Relaxed structures from a DFT study of Cl at the Σ5 (210)[001] symmetric tilt grain boundary in fcc Ir

They can include metastable forms and reference structures, such as a clean host or a free molecule. Learned potentials proposed many of the starting structures, and made any amorphous part.

A periodic cell (ClIr149), relaxed in r2SCAN with the first 25 atoms held:
150
Lattice="9.6125 4.2988 0 0 8.5976 0 0 0 26.6006" pbc="T T T"
Ir 0 0.479 1.174
Ir 1.923 4.778 1.174
Ir 5.767 4.778 1.174
Ir 3.845 9.077 1.174
Ir 7.69 9.077 1.174
Ir 0 3.017 1.84
Ir 3.845 3.017 1.84
Ir 1.923 7.316 1.84
Ir 5.767 7.316 1.84
Ir 7.69 11.615 1.84
Ir 0 2.996 24.702
Ir 3.845 2.996 24.702
Ir 1.923 7.295 24.702
Ir 5.767 7.295 24.702
Ir 7.69 11.594 24.702
Ir 0 0.45 25.368
Ir 1.923 4.749 25.368
Ir 5.767 4.749 25.368
Ir 3.845 9.048 25.368
Ir 7.69 9.048 25.368
Ir 1.922 2.208 26.577
Ir 0 6.507 26.577
Ir 3.845 6.507 26.577
Ir 7.69 6.507 26.577
Ir 5.767 10.806 26.577
Ir 1.924 1.298 2.744
Ir 0 5.597 2.743
Ir 3.844 5.596 2.746
Ir 7.69 5.598 2.743
Ir 5.768 9.897 2.743
Ir 1.923 3.856 3.635
Ir 5.768 3.857 3.634
Ir 0.001 8.155 3.637
Ir 3.846 8.153 3.638
Ir 7.69 8.154 3.638
Ir 0 2.154 4.446
Ir 3.848 2.153 4.443
Ir 1.922 6.453 4.445
Ir 5.768 6.452 4.446
Ir 7.691 10.752 4.446
Ir 3.844 4.727 5.321
Ir 7.69 4.728 5.317
Ir 1.924 9.027 5.318
Ir 5.767 9.026 5.319
Ir 9.611 9.026 5.316
Ir 1.922 3.012 6.207
Ir 5.768 3.012 6.21
Ir 0.001 7.312 6.216
Ir 3.845 7.312 6.22
Ir 7.69 7.311 6.215
Ir 0.006 1.303 6.996
Ir 1.921 5.603 6.994
Ir 5.769 5.601 6.998
Ir 3.846 9.903 7.002
Ir 7.689 9.906 6.996
Ir -0.001 3.889 7.902
Ir 3.842 3.892 7.881
Ir 7.691 3.883 7.901
Ir 1.929 8.181 7.903
Ir 5.769 8.181 7.898
Ir 1.926 2.165 8.762
Ir 7.695 6.447 8.756
Ir 0.005 6.463 8.764
Ir 3.844 6.459 8.774
Ir 5.765 10.765 8.763
Ir 0.007 0.456 9.58
Ir 5.763 4.75 9.584
Ir 1.927 4.759 9.573
Ir 7.704 9.043 9.569
Ir 3.849 9.068 9.601
Ir 5.788 7.297 10.45
Ir 3.844 3.031 10.475
Ir 1.918 7.303 10.482
Ir 9.596 7.319 10.469
Ir 7.695 11.608 10.471
Ir 1.847 1.336 11.339
Ir 5.814 9.883 11.298
Ir 3.856 5.538 11.394
Ir 7.691 5.591 11.384
Ir 9.591 9.906 11.377
Ir 3.913 8.038 12.033
Ir 5.788 3.819 12.074
Ir 1.877 3.901 12.071
Ir 7.682 8.136 12.06
Ir 9.606 12.436 12.067
Ir 1.935 6.407 13.272
Ir 5.77 6.378 13.27
Ir 9.562 6.402 13.272
Cl 3.303 10.019 13.268
Ir 7.639 10.654 13.275
Ir 5.789 3.806 14.465
Ir 1.877 3.887 14.466
Ir 3.911 8.026 14.508
Ir 7.681 8.121 14.479
Ir 9.606 12.421 14.471
Ir 3.858 5.527 15.148
Ir 1.848 1.323 15.2
Ir 7.691 5.58 15.158
Ir 5.814 9.871 15.241
Ir 9.592 9.895 15.164
Ir 3.844 3.02 16.064
Ir 1.918 7.291 16.057
Ir 5.787 7.285 16.09
Ir 9.595 7.307 16.07
Ir 7.695 11.595 16.068
Ir 3.848 9.052 16.938
Ir 0.007 0.439 16.958
Ir 1.927 4.743 16.964
Ir 5.763 4.734 16.954
Ir 7.704 9.027 16.969
Ir 1.925 2.148 17.777
Ir 0.004 6.446 17.776
Ir 3.843 6.442 17.767
Ir 7.695 6.431 17.783
Ir 5.764 10.749 17.777
Ir -0.001 3.872 18.638
Ir 7.691 3.868 18.64
Ir 1.929 8.165 18.637
Ir 5.769 8.165 18.642
Ir 3.841 3.876 18.66
Ir 0.005 1.284 19.542
Ir 1.921 5.584 19.545
Ir 5.77 5.582 19.541
Ir 3.845 9.884 19.537
Ir 7.689 9.888 19.543
Ir 1.922 2.992 20.331
Ir 5.768 2.993 20.329
Ir 0.002 7.292 20.323
Ir 3.846 7.292 20.319
Ir 7.691 7.291 20.323
Ir 3.844 4.707 21.22
Ir 7.69 4.708 21.223
Ir 1.924 9.006 21.223
Ir 5.767 9.006 21.221
Ir 9.611 9.006 21.224
Ir 0.001 2.133 22.094
Ir 3.848 2.132 22.098
Ir 1.922 6.432 22.096
Ir 5.768 6.431 22.095
Ir 7.691 10.731 22.095
Ir 1.922 3.833 22.904
Ir 5.768 3.834 22.905
Ir 0 8.132 22.902
Ir 3.846 8.13 22.9
Ir 7.691 8.131 22.901
Ir 1.923 1.276 23.796
Ir -0.001 5.575 23.796
Ir 3.845 5.574 23.794
Ir 7.69 5.575 23.796
Ir 5.768 9.874 23.796

A periodic cell (ClIr149), relaxed in r2SCAN with the first 25 atoms held:
150
Lattice="9.6125 4.2988 0 0 8.5976 0 0 0 26.6006" pbc="T T T"
Ir 0 0.479 1.174
Ir 1.923 4.778 1.174
Ir 5.767 4.778 1.174
Ir 3.845 9.077 1.174
Ir 7.69 9.077 1.174
Ir 0 3.017 1.84
Ir 3.845 3.017 1.84
Ir 1.923 7.316 1.84
Ir 5.767 7.316 1.84
Ir 7.69 11.615 1.84
Ir 0 2.996 24.702
Ir 3.845 2.996 24.702
Ir 1.923 7.295 24.702
Ir 5.767 7.295 24.702
Ir 7.69 11.594 24.702
Ir 0 0.45 25.368
Ir 1.923 4.749 25.368
Ir 5.767 4.749 25.368
Ir 3.845 9.048 25.368
Ir 7.69 9.048 25.368
Ir 1.922 2.208 26.577
Ir 0 6.507 26.577
Ir 3.845 6.507 26.577
Ir 7.69 6.507 26.577
Ir 5.767 10.806 26.577
Ir 1.922 1.304 2.745
Ir 0 5.605 2.742
Ir 3.845 5.604 2.742
Ir 7.689 5.603 2.745
Ir 5.767 9.902 2.745
Ir 1.922 3.866 3.635
Ir 5.768 3.864 3.64
Ir -0.001 8.164 3.641
Ir 3.845 8.164 3.641
Ir 7.69 8.163 3.64
Ir 0.001 2.165 4.447
Ir 3.844 2.165 4.447
Ir 1.922 6.466 4.446
Ir 5.767 6.465 4.448
Ir 7.69 10.764 4.447
Ir 0 4.746 5.313
Ir 3.844 4.745 5.313
Ir 7.687 4.742 5.322
Ir 1.922 9.039 5.323
Ir 5.769 9.041 5.322
Ir 1.922 3.031 6.217
Ir 5.766 3.031 6.22
Ir -0.001 7.329 6.225
Ir 3.845 7.329 6.224
Ir 7.691 7.329 6.22
Ir 1.922 5.624 6.998
Ir 5.766 5.623 7.002
Ir 9.61 5.625 6.997
Ir 3.847 9.924 6.998
Ir 7.691 9.922 7.002
Ir 0.003 3.911 7.894
Ir 3.842 3.911 7.894
Ir 7.689 3.91 7.905
Ir 1.922 8.201 7.906
Ir 5.768 8.209 7.905
Ir 1.922 2.188 8.758
Ir -0.001 6.486 8.784
Ir 3.845 6.487 8.783
Ir 7.685 6.486 8.775
Ir 5.772 10.784 8.775
Ir 1.922 4.792 9.576
Ir 5.759 4.79 9.586
Ir 9.608 4.784 9.583
Ir 3.848 9.082 9.583
Ir 7.696 9.088 9.586
Ir 0.003 3.053 10.463
Ir 3.841 3.054 10.462
Ir 1.922 7.343 10.494
Ir 5.766 7.346 10.477
Ir 7.69 11.645 10.478
Ir 1.922 1.319 11.307
Ir 0.001 5.636 11.4
Ir 3.843 5.636 11.401
Ir 7.668 5.61 11.384
Ir 5.787 9.909 11.383
Ir 1.922 3.893 12.055
Ir 5.763 3.861 12.055
Ir 0.003 8.197 12.082
Ir 3.841 8.196 12.082
Ir 7.694 8.16 12.055
Ir 3.94 2.188 13.105
Ir 9.516 6.487 13.105
Ir 5.778 6.358 13.289
Ir 7.678 10.657 13.29
Ir 1.922 6.361 13.354
Cl 1.924 1.478 14.379
Ir 1.922 3.815 14.492
Ir 5.776 3.789 14.486
Ir 3.885 8.013 14.489
Ir 7.682 8.088 14.486
Ir 9.574 12.31 14.489
Ir 3.865 5.533 15.172
Ir 7.728 5.551 15.151
Ir 5.729 9.849 15.151
Ir 9.592 9.831 15.171
Ir 3.866 3.009 16.135
Ir 1.923 7.254 16.054
Ir 5.781 7.266 16.071
Ir 9.592 7.308 16.135
Ir 7.677 11.564 16.07
Ir 0.013 0.409 16.932
Ir 3.834 9.007 16.933
Ir 1.924 4.686 16.978
Ir 5.78 4.713 16.955
Ir 7.678 9.011 16.956
Ir 1.922 2.115 17.766
Ir -0.001 6.416 17.768
Ir 3.846 6.417 17.768
Ir 7.692 6.398 17.77
Ir 5.766 10.698 17.77
Ir 7.691 3.843 18.648
Ir 5.768 8.142 18.648
Ir 1.923 8.153 18.614
Ir 3.848 3.85 18.657
Ir 9.611 8.15 18.657
Ir 0.004 1.264 19.527
Ir 1.922 5.565 19.548
Ir 5.769 5.564 19.547
Ir 3.84 9.861 19.527
Ir 7.688 9.864 19.547
Ir 1.923 2.978 20.338
Ir 5.776 2.974 20.313
Ir 0.005 7.274 20.316
Ir 3.841 7.274 20.316
Ir 7.684 7.274 20.313
Ir 3.847 4.696 21.226
Ir 7.692 4.697 21.225
Ir 1.922 8.996 21.218
Ir 5.765 8.995 21.225
Ir 9.609 8.995 21.226
Ir 3.848 2.121 22.095
Ir 1.923 6.424 22.096
Ir 5.766 6.421 22.096
Ir 9.611 6.42 22.095
Ir 7.691 10.72 22.096
Ir 1.923 3.822 22.895
Ir 5.766 3.824 22.901
Ir 0 8.124 22.9
Ir 3.845 8.125 22.899
Ir 7.691 8.123 22.901
Ir 1.922 1.27 23.798
Ir 0 5.573 23.801
Ir 3.845 5.574 23.801
Ir 7.689 5.571 23.795
Ir 5.768 9.87 23.795

A periodic cell (ClIr149), relaxed in r2SCAN with the first 25 atoms held:
150
Lattice="9.6125 4.2988 0 0 8.5976 0 0 0 26.6006" pbc="T T T"
Ir 0 0.479 1.174
Ir 1.923 4.778 1.174
Ir 5.767 4.778 1.174
Ir 3.845 9.077 1.174
Ir 7.69 9.077 1.174
Ir 0 3.017 1.84
Ir 3.845 3.017 1.84
Ir 1.923 7.316 1.84
Ir 5.767 7.316 1.84
Ir 7.69 11.615 1.84
Ir 0 2.996 24.702
Ir 3.845 2.996 24.702
Ir 1.923 7.295 24.702
Ir 5.767 7.295 24.702
Ir 7.69 11.594 24.702
Ir 0 0.45 25.368
Ir 1.923 4.749 25.368
Ir 5.767 4.749 25.368
Ir 3.845 9.048 25.368
Ir 7.69 9.048 25.368
Ir 1.922 2.208 26.577
Ir 0 6.507 26.577
Ir 3.845 6.507 26.577
Ir 7.69 6.507 26.577
Ir 5.767 10.806 26.577
Ir 1.922 1.292 2.741
Ir 0 5.596 2.738
Ir 3.845 5.597 2.738
Ir 7.689 5.594 2.744
Ir 5.768 9.893 2.744
Ir 1.922 3.846 3.644
Ir 5.766 3.848 3.638
Ir 0 8.149 3.64
Ir 3.845 8.149 3.64
Ir 7.691 8.148 3.638
Ir 3.847 2.145 4.445
Ir 1.922 6.447 4.445
Ir 5.766 6.445 4.444
Ir 9.61 6.444 4.445
Ir 7.691 10.743 4.444
Ir 3.847 4.719 5.314
Ir 7.691 4.72 5.314
Ir 1.922 9.019 5.323
Ir 5.765 9.018 5.315
Ir 9.609 9.018 5.314
Ir 1.922 3.001 6.2
Ir 5.775 2.997 6.225
Ir 0.004 7.297 6.223
Ir 3.841 7.297 6.223
Ir 7.684 7.296 6.225
Ir 0.004 1.286 7.011
Ir 1.922 5.587 6.991
Ir 5.769 5.586 6.992
Ir 3.84 9.882 7.011
Ir 7.688 9.885 6.992
Ir 3.847 3.87 7.883
Ir 7.691 3.863 7.893
Ir 1.922 8.172 7.928
Ir 5.768 8.162 7.893
Ir 9.611 8.169 7.883
Ir 1.922 2.135 8.773
Ir -0.001 6.436 8.773
Ir 3.845 6.437 8.773
Ir 7.69 6.419 8.769
Ir 5.766 10.718 8.769
Ir 0.011 0.429 9.604
Ir 1.923 4.706 9.561
Ir 5.778 4.732 9.582
Ir 3.833 9.028 9.604
Ir 7.678 9.031 9.582
Ir 3.865 3.026 10.404
Ir 9.591 7.325 10.404
Ir 1.922 7.271 10.485
Ir 5.781 7.281 10.469
Ir 7.676 11.58 10.469
Ir 3.864 5.549 11.372
Ir 7.726 5.566 11.388
Ir 9.593 9.848 11.372
Ir 5.73 9.864 11.388
Ir 1.922 3.834 12.049
Ir 3.886 8.032 12.049
Ir 9.57 12.331 12.049
Ir 5.774 3.805 12.053
Ir 7.682 8.105 12.054
Cl 1.922 1.492 12.153
Ir 1.922 6.37 13.192
Ir 5.777 6.361 13.255
Ir 7.68 10.661 13.256
Ir 3.939 2.17 13.43
Ir 9.517 6.47 13.431
Ir 5.764 3.844 14.483
Ir 1.922 3.877 14.484
Ir 7.693 8.143 14.483
Ir 0.005 8.176 14.46
Ir 3.839 8.176 14.46
Ir 0.002 5.62 15.142
Ir 3.844 5.62 15.141
Ir 1.922 1.305 15.233
Ir 7.669 5.596 15.157
Ir 5.788 9.895 15.156
Ir 1.922 7.327 16.048
Ir 0.002 3.036 16.078
Ir 3.841 3.038 16.077
Ir 5.766 7.33 16.063
Ir 7.691 11.629 16.062
Ir 1.922 4.773 16.962
Ir 5.76 4.771 16.953
Ir 9.608 4.765 16.956
Ir 3.848 9.064 16.956
Ir 7.697 9.069 16.952
Ir 1.922 2.168 17.783
Ir 3.845 6.467 17.758
Ir 7.685 6.467 17.765
Ir 5.771 10.765 17.765
Ir 9.611 10.766 17.758
Ir 0.003 3.892 18.647
Ir 3.842 3.891 18.647
Ir 7.689 3.891 18.636
Ir 1.923 8.183 18.635
Ir 5.769 8.19 18.636
Ir 1.922 5.602 19.542
Ir 5.765 5.602 19.537
Ir 9.61 5.604 19.542
Ir 3.846 9.903 19.542
Ir 7.691 9.902 19.537
Ir 1.922 3.009 20.323
Ir 5.767 3.009 20.319
Ir -0.001 7.308 20.315
Ir 3.846 7.307 20.315
Ir 7.691 7.308 20.319
Ir 0 4.724 21.227
Ir 3.844 4.723 21.227
Ir 7.687 4.72 21.219
Ir 1.922 9.017 21.218
Ir 5.769 9.019 21.219
Ir 0.001 2.143 22.094
Ir 3.844 2.142 22.094
Ir 1.923 6.443 22.094
Ir 5.767 6.442 22.093
Ir 7.69 10.741 22.093
Ir 1.922 3.841 22.904
Ir 5.768 3.84 22.9
Ir -0.001 8.14 22.898
Ir 3.845 8.14 22.898
Ir 7.69 8.138 22.899
Ir 1.922 1.281 23.794
Ir 0 5.582 23.797
Ir 3.845 5.581 23.797
Ir 7.689 5.58 23.795
Ir 5.768 9.879 23.795

A periodic cell (ClIr149), relaxed in r2SCAN with the first 25 atoms held:
150
Lattice="9.6125 4.2988 0 0 8.5976 0 0 0 26.6006" pbc="T T T"
Ir 0 0.479 1.174
Ir 1.923 4.778 1.174
Ir 5.767 4.778 1.174
Ir 3.845 9.077 1.174
Ir 7.69 9.077 1.174
Ir 0 3.017 1.84
Ir 3.845 3.017 1.84
Ir 1.923 7.316 1.84
Ir 5.767 7.316 1.84
Ir 7.69 11.615 1.84
Ir 0 2.996 24.702
Ir 3.845 2.996 24.702
Ir 1.923 7.295 24.702
Ir 5.767 7.295 24.702
Ir 7.69 11.594 24.702
Ir 0 0.45 25.368
Ir 1.923 4.749 25.368
Ir 5.767 4.749 25.368
Ir 3.845 9.048 25.368
Ir 7.69 9.048 25.368
Ir 1.922 2.208 26.577
Ir 0 6.507 26.577
Ir 3.845 6.507 26.577
Ir 7.69 6.507 26.577
Ir 5.767 10.806 26.577
Ir 1.922 1.302 2.745
Ir 7.69 5.603 2.745
Ir 5.767 9.901 2.745
Ir 0.002 5.601 2.75
Ir 3.843 5.601 2.751
Ir 1.922 3.858 3.638
Ir 5.77 3.864 3.644
Ir 0.002 8.162 3.638
Ir 3.843 8.161 3.638
Ir 7.687 8.163 3.643
Ir 0 2.164 4.452
Ir 3.844 2.164 4.452
Ir 1.923 6.456 4.462
Ir 5.766 6.46 4.45
Ir 7.691 10.76 4.451
Ir 3.85 4.736 5.326
Ir 7.692 4.739 5.322
Ir 1.922 9.041 5.324
Ir 5.764 9.038 5.322
Ir 9.608 9.035 5.326
Ir 1.922 3.026 6.235
Ir 5.765 3.029 6.221
Ir 0.001 7.324 6.212
Ir 3.844 7.323 6.213
Ir 7.693 7.329 6.222
Ir 0 1.318 7.005
Ir 1.922 5.617 7.01
Ir 5.78 5.624 7.017
Ir 3.845 9.916 7.005
Ir 7.678 9.923 7.018
Ir 0.004 3.895 7.919
Ir 3.841 3.894 7.92
Ir 7.691 3.906 7.906
Ir 1.923 8.205 7.897
Ir 5.767 8.204 7.906
Ir 1.922 2.191 8.824
Ir 3.849 6.484 8.758
Ir 7.688 6.478 8.77
Ir 5.769 10.776 8.769
Ir 9.608 10.782 8.757
Ir 0.005 0.485 9.593
Ir 1.923 4.781 9.564
Ir 5.771 4.768 9.591
Ir 3.842 9.083 9.593
Ir 7.686 9.067 9.592
Ir 0.006 3.009 10.512
Ir 3.84 3.008 10.512
Ir 1.923 7.348 10.466
Ir 5.764 7.337 10.479
Ir 7.694 11.636 10.479
Ir 3.923 5.624 11.312
Ir 9.534 9.922 11.312
Ir 1.924 1.307 11.368
Ir 7.681 5.607 11.405
Ir 5.776 9.905 11.406
Ir 5.755 3.844 12.063
Ir 7.703 8.142 12.064
Ir 3.854 8.178 12.061
Ir 9.604 12.476 12.061
Cl 1.92 4.64 12.405
Ir 3.886 2.037 13.306
Ir 9.574 6.338 13.306
Ir 5.775 6.381 13.297
Ir 7.685 10.68 13.298
Ir 1.925 6.739 13.414
Ir 1.922 3.732 14.438
Ir 5.769 3.81 14.473
Ir 3.877 8.122 14.498
Ir 7.691 8.11 14.473
Ir 9.584 12.421 14.497
Ir 1.923 1.26 15.154
Ir 3.855 5.565 15.155
Ir 7.674 5.571 15.153
Ir 5.785 9.87 15.154
Ir 9.604 9.864 15.155
Ir 3.855 2.971 16.037
Ir 9.603 7.271 16.039
Ir 1.923 7.294 16.071
Ir 5.769 7.3 16.067
Ir 7.69 11.6 16.068
Ir 1.922 4.703 16.911
Ir 5.766 4.728 16.948
Ir 7.693 9.027 16.949
Ir 9.608 4.727 16.963
Ir 3.85 9.025 16.963
Ir 1.923 2.127 17.759
Ir 0.004 6.425 17.76
Ir 3.841 6.425 17.759
Ir 7.691 6.428 17.764
Ir 5.767 10.727 17.764
Ir 0 3.852 18.627
Ir 3.846 3.853 18.627
Ir 7.689 3.856 18.638
Ir 1.923 8.157 18.64
Ir 5.771 8.155 18.638
Ir 0.002 1.273 19.538
Ir 1.922 5.563 19.508
Ir 5.767 5.573 19.532
Ir 3.842 9.871 19.538
Ir 7.689 9.872 19.532
Ir 1.924 2.982 20.311
Ir 5.767 2.982 20.315
Ir 0.003 7.278 20.314
Ir 3.844 7.278 20.314
Ir 7.692 7.28 20.314
Ir 0.002 4.699 21.214
Ir 3.843 4.699 21.215
Ir 7.691 4.7 21.219
Ir 1.922 9 21.225
Ir 5.766 8.998 21.219
Ir 0 2.128 22.092
Ir 3.845 2.127 22.092
Ir 1.922 6.423 22.086
Ir 5.769 6.424 22.089
Ir 7.689 10.724 22.089
Ir 1.922 3.828 22.897
Ir 5.768 3.828 22.898
Ir 0 8.126 22.897
Ir 3.845 8.125 22.897
Ir 7.69 8.127 22.898
Ir 1.922 1.273 23.795
Ir 0 5.571 23.791
Ir 3.845 5.571 23.79
Ir 7.69 5.573 23.794
Ir 5.767 9.873 23.794

A periodic cell (ClIr149), relaxed in r2SCAN with the first 25 atoms held:
150
Lattice="9.6125 4.2988 0 0 8.5976 0 0 0 26.6006" pbc="T T T"
Ir 0 0.479 1.174
Ir 1.923 4.778 1.174
Ir 5.767 4.778 1.174
Ir 3.845 9.077 1.174
Ir 7.69 9.077 1.174
Ir 0 3.017 1.84
Ir 3.845 3.017 1.84
Ir 1.923 7.316 1.84
Ir 5.767 7.316 1.84
Ir 7.69 11.615 1.84
Ir 0 2.996 24.702
Ir 3.845 2.996 24.702
Ir 1.923 7.295 24.702
Ir 5.767 7.295 24.702
Ir 7.69 11.594 24.702
Ir 0 0.45 25.368
Ir 1.923 4.749 25.368
Ir 5.767 4.749 25.368
Ir 3.845 9.048 25.368
Ir 7.69 9.048 25.368
Ir 1.922 2.208 26.577
Ir 0 6.507 26.577
Ir 3.845 6.507 26.577
Ir 7.69 6.507 26.577
Ir 5.767 10.806 26.577
Ir 1.922 1.297 2.743
Ir 0 5.594 2.749
Ir 3.845 5.594 2.749
Ir 7.69 5.597 2.745
Ir 5.768 9.895 2.745
Ir 1.922 3.852 3.643
Ir 5.767 3.852 3.641
Ir -0.001 8.15 3.642
Ir 3.845 8.149 3.642
Ir 7.69 8.151 3.641
Ir 0 2.15 4.448
Ir 3.845 2.15 4.448
Ir 1.922 6.447 4.454
Ir 5.768 6.447 4.451
Ir 7.688 10.746 4.451
Ir 0.001 4.721 5.326
Ir 3.843 4.722 5.325
Ir 7.69 4.722 5.321
Ir 1.922 9.023 5.313
Ir 5.766 9.021 5.321
Ir 1.922 3.003 6.228
Ir 5.766 3.003 6.225
Ir 0.002 7.301 6.224
Ir 3.842 7.3 6.224
Ir 7.691 7.302 6.224
Ir 0.002 1.294 7
Ir 1.922 5.584 7.031
Ir 5.767 5.594 7.007
Ir 3.842 9.892 7
Ir 7.69 9.893 7.007
Ir 0 3.871 7.914
Ir 3.845 3.872 7.913
Ir 7.688 3.875 7.902
Ir 1.923 8.177 7.9
Ir 5.77 8.174 7.902
Ir 1.922 2.147 8.781
Ir 0.004 6.444 8.779
Ir 3.841 6.445 8.779
Ir 7.69 6.447 8.776
Ir 5.766 10.746 8.776
Ir 1.922 4.721 9.628
Ir 5.765 4.747 9.589
Ir 9.607 4.746 9.575
Ir 3.849 9.044 9.575
Ir 7.691 9.046 9.589
Ir 3.856 2.987 10.502
Ir 1.922 7.311 10.467
Ir 5.769 7.316 10.471
Ir 9.601 7.286 10.501
Ir 7.687 11.616 10.471
Ir 1.921 1.276 11.389
Ir 3.856 5.58 11.383
Ir 7.673 5.586 11.389
Ir 5.783 9.884 11.389
Ir 9.6 9.877 11.384
Ir 3.874 8.137 12.04
Ir 9.583 12.435 12.041
Ir 1.923 3.749 12.099
Ir 5.768 3.829 12.067
Ir 7.689 8.128 12.067
Ir 1.924 6.738 13.103
Ir 3.882 2.04 13.238
Ir 9.575 6.339 13.238
Ir 7.685 10.682 13.25
Ir 5.774 6.384 13.25
Cl 1.923 4.644 14.138
Ir 5.755 3.827 14.476
Ir 7.705 8.125 14.476
Ir 3.853 8.161 14.477
Ir 9.605 12.459 14.477
Ir 7.684 5.593 15.136
Ir 5.775 9.892 15.138
Ir 1.924 1.293 15.173
Ir 3.923 5.609 15.232
Ir 9.536 9.908 15.232
Ir 0.008 2.994 16.027
Ir 3.838 2.994 16.027
Ir 1.924 7.336 16.077
Ir 5.764 7.321 16.059
Ir 7.695 11.621 16.06
Ir 0.005 0.467 16.945
Ir 5.772 4.75 16.948
Ir 7.686 9.049 16.947
Ir 3.842 9.065 16.945
Ir 1.923 4.763 16.977
Ir 1.922 2.172 17.717
Ir 3.85 6.466 17.784
Ir 7.688 6.459 17.771
Ir 5.77 10.758 17.771
Ir 9.608 10.764 17.785
Ir 0.004 3.877 18.622
Ir 3.842 3.877 18.623
Ir 7.692 3.887 18.634
Ir 1.923 8.187 18.645
Ir 5.768 8.186 18.634
Ir 0 1.298 19.534
Ir 1.922 5.596 19.53
Ir 5.78 5.603 19.522
Ir 3.845 9.895 19.535
Ir 7.678 9.902 19.522
Ir 1.923 3.004 20.305
Ir 5.767 3.008 20.318
Ir 0.002 7.302 20.328
Ir 3.845 7.302 20.327
Ir 7.693 7.307 20.317
Ir 3.85 4.714 21.215
Ir 7.693 4.718 21.219
Ir 1.923 9.019 21.216
Ir 5.764 9.016 21.219
Ir 9.608 9.013 21.215
Ir 0.001 2.141 22.089
Ir 3.845 2.141 22.089
Ir 1.923 6.432 22.079
Ir 5.767 6.438 22.091
Ir 7.691 10.737 22.091
Ir 1.923 3.833 22.902
Ir 5.77 3.84 22.895
Ir 0.002 8.138 22.901
Ir 3.844 8.137 22.902
Ir 7.688 8.139 22.896
Ir 1.923 1.278 23.795
Ir 0.002 5.578 23.79
Ir 3.843 5.579 23.789
Ir 7.69 5.579 23.794
Ir 5.767 9.878 23.793

A periodic cell (ClIr150), relaxed in r2SCAN with the first 25 atoms held:
151
Lattice="9.6125 4.2988 0 0 8.5976 0 0 0 26.6006" pbc="T T T"
Ir 0 0.479 1.174
Ir 1.923 4.778 1.174
Ir 5.767 4.778 1.174
Ir 3.845 9.077 1.174
Ir 7.69 9.077 1.174
Ir 0 3.017 1.84
Ir 3.845 3.017 1.84
Ir 1.923 7.316 1.84
Ir 5.767 7.316 1.84
Ir 7.69 11.615 1.84
Ir 0 2.996 24.702
Ir 3.845 2.996 24.702
Ir 1.923 7.295 24.702
Ir 5.767 7.295 24.702
Ir 7.69 11.594 24.702
Ir 0 0.45 25.368
Ir 1.923 4.749 25.368
Ir 5.767 4.749 25.368
Ir 3.845 9.048 25.368
Ir 7.69 9.048 25.368
Ir 1.922 2.208 26.577
Ir 0 6.507 26.577
Ir 3.845 6.507 26.577
Ir 7.69 6.507 26.577
Ir 5.767 10.806 26.577
Ir 1.922 1.299 2.74
Ir 0 5.598 2.74
Ir 3.846 5.6 2.736
Ir 7.69 5.598 2.738
Ir 5.768 9.897 2.736
Ir 1.925 3.856 3.626
Ir 5.767 3.856 3.632
Ir 3.845 8.154 3.633
Ir 7.691 8.152 3.632
Ir 9.611 12.453 3.633
Ir 0.001 2.152 4.439
Ir 3.845 2.153 4.438
Ir 1.922 6.453 4.437
Ir 5.768 6.453 4.44
Ir 7.688 10.752 4.435
Ir 0 4.729 5.304
Ir 3.845 4.729 5.306
Ir 7.69 4.728 5.313
Ir 1.92 9.025 5.31
Ir 5.768 9.025 5.308
Ir 1.924 3.015 6.192
Ir 5.769 3.012 6.2
Ir 3.841 7.308 6.207
Ir 7.697 7.305 6.207
Ir 9.61 11.61 6.21
Ir 0.004 1.302 6.998
Ir 1.917 5.599 6.981
Ir 5.77 5.606 6.991
Ir 3.837 9.9 6.98
Ir 7.69 9.898 6.982
Ir 0.005 3.884 7.88
Ir 3.848 3.893 7.88
Ir 7.69 3.886 7.887
Ir 1.916 8.176 7.894
Ir 5.77 8.177 7.878
Ir 1.92 2.162 8.745
Ir 5.756 10.752 8.731
Ir 0.001 6.453 8.756
Ir 3.839 6.456 8.755
Ir 7.707 6.459 8.768
Ir 3.865 9.04 9.542
Ir 0.001 0.448 9.592
Ir 1.918 4.755 9.558
Ir 5.765 4.758 9.57
Ir 7.684 9.057 9.556
Ir 3.862 3.062 10.43
Ir 5.77 7.318 10.433
Ir 7.651 11.61 10.41
Ir 1.924 7.295 10.482
Ir 9.608 7.298 10.496
Ir 2.085 1.323 11.242
Ir 0.004 5.524 11.327
Ir 3.858 5.603 11.377
Ir 7.677 5.597 11.383
Ir 5.737 9.915 11.361
Ir 1.948 3.873 12.05
Ir 7.59 8.205 12.021
Ir 9.466 12.255 12.031
Ir 5.771 3.843 12.054
Ir 3.883 8.122 12.059
Cl 1.131 0.902 13.263
Ir 3.972 2.135 13.271
Ir 1.939 6.33 13.278
Ir 5.762 6.377 13.274
Ir 9.381 6.947 13.264
Ir 7.641 10.673 13.275
Ir 5.773 3.827 14.487
Ir 1.951 3.856 14.49
Ir 3.881 8.104 14.481
Ir 7.59 8.191 14.518
Ir 9.478 12.242 14.515
Ir 0.004 5.509 15.216
Ir 3.859 5.588 15.167
Ir 7.681 5.583 15.157
Ir 5.738 9.9 15.179
Ir 2.079 1.304 15.295
Ir 9.61 7.283 16.044
Ir 3.862 3.044 16.108
Ir 1.926 7.277 16.061
Ir 5.772 7.302 16.105
Ir 7.655 11.593 16.127
Ir 0.001 0.43 16.95
Ir 1.919 4.735 16.982
Ir 5.767 4.739 16.968
Ir 3.864 9.02 16.996
Ir 7.684 9.038 16.983
Ir 1.92 2.142 17.795
Ir 0.001 6.432 17.786
Ir 3.841 6.436 17.787
Ir 7.707 6.44 17.771
Ir 5.757 10.732 17.808
Ir 1.917 8.157 18.649
Ir 0.006 3.865 18.661
Ir 3.849 3.873 18.66
Ir 7.691 3.867 18.654
Ir 5.77 8.158 18.663
Ir 0.004 1.281 19.542
Ir 5.771 5.585 19.549
Ir 1.918 5.578 19.558
Ir 3.836 9.879 19.559
Ir 7.691 9.877 19.558
Ir 1.925 2.993 20.346
Ir 5.77 2.99 20.338
Ir 0 7.289 20.329
Ir 3.842 7.286 20.333
Ir 7.698 7.283 20.332
Ir 0 4.706 21.236
Ir 3.846 4.706 21.234
Ir 7.691 4.705 21.228
Ir 1.921 9.003 21.232
Ir 5.769 9.003 21.232
Ir 0.001 2.129 22.102
Ir 3.846 2.13 22.103
Ir 1.923 6.43 22.104
Ir 5.768 6.431 22.101
Ir 7.688 10.729 22.106
Ir 1.926 3.832 22.913
Ir 5.768 3.832 22.908
Ir 3.845 8.129 22.907
Ir 7.691 8.128 22.907
Ir 9.611 12.428 22.906
Ir 1.922 1.276 23.8
Ir 0 5.574 23.799
Ir 3.846 5.577 23.803
Ir 7.69 5.575 23.801
Ir 5.768 9.874 23.804
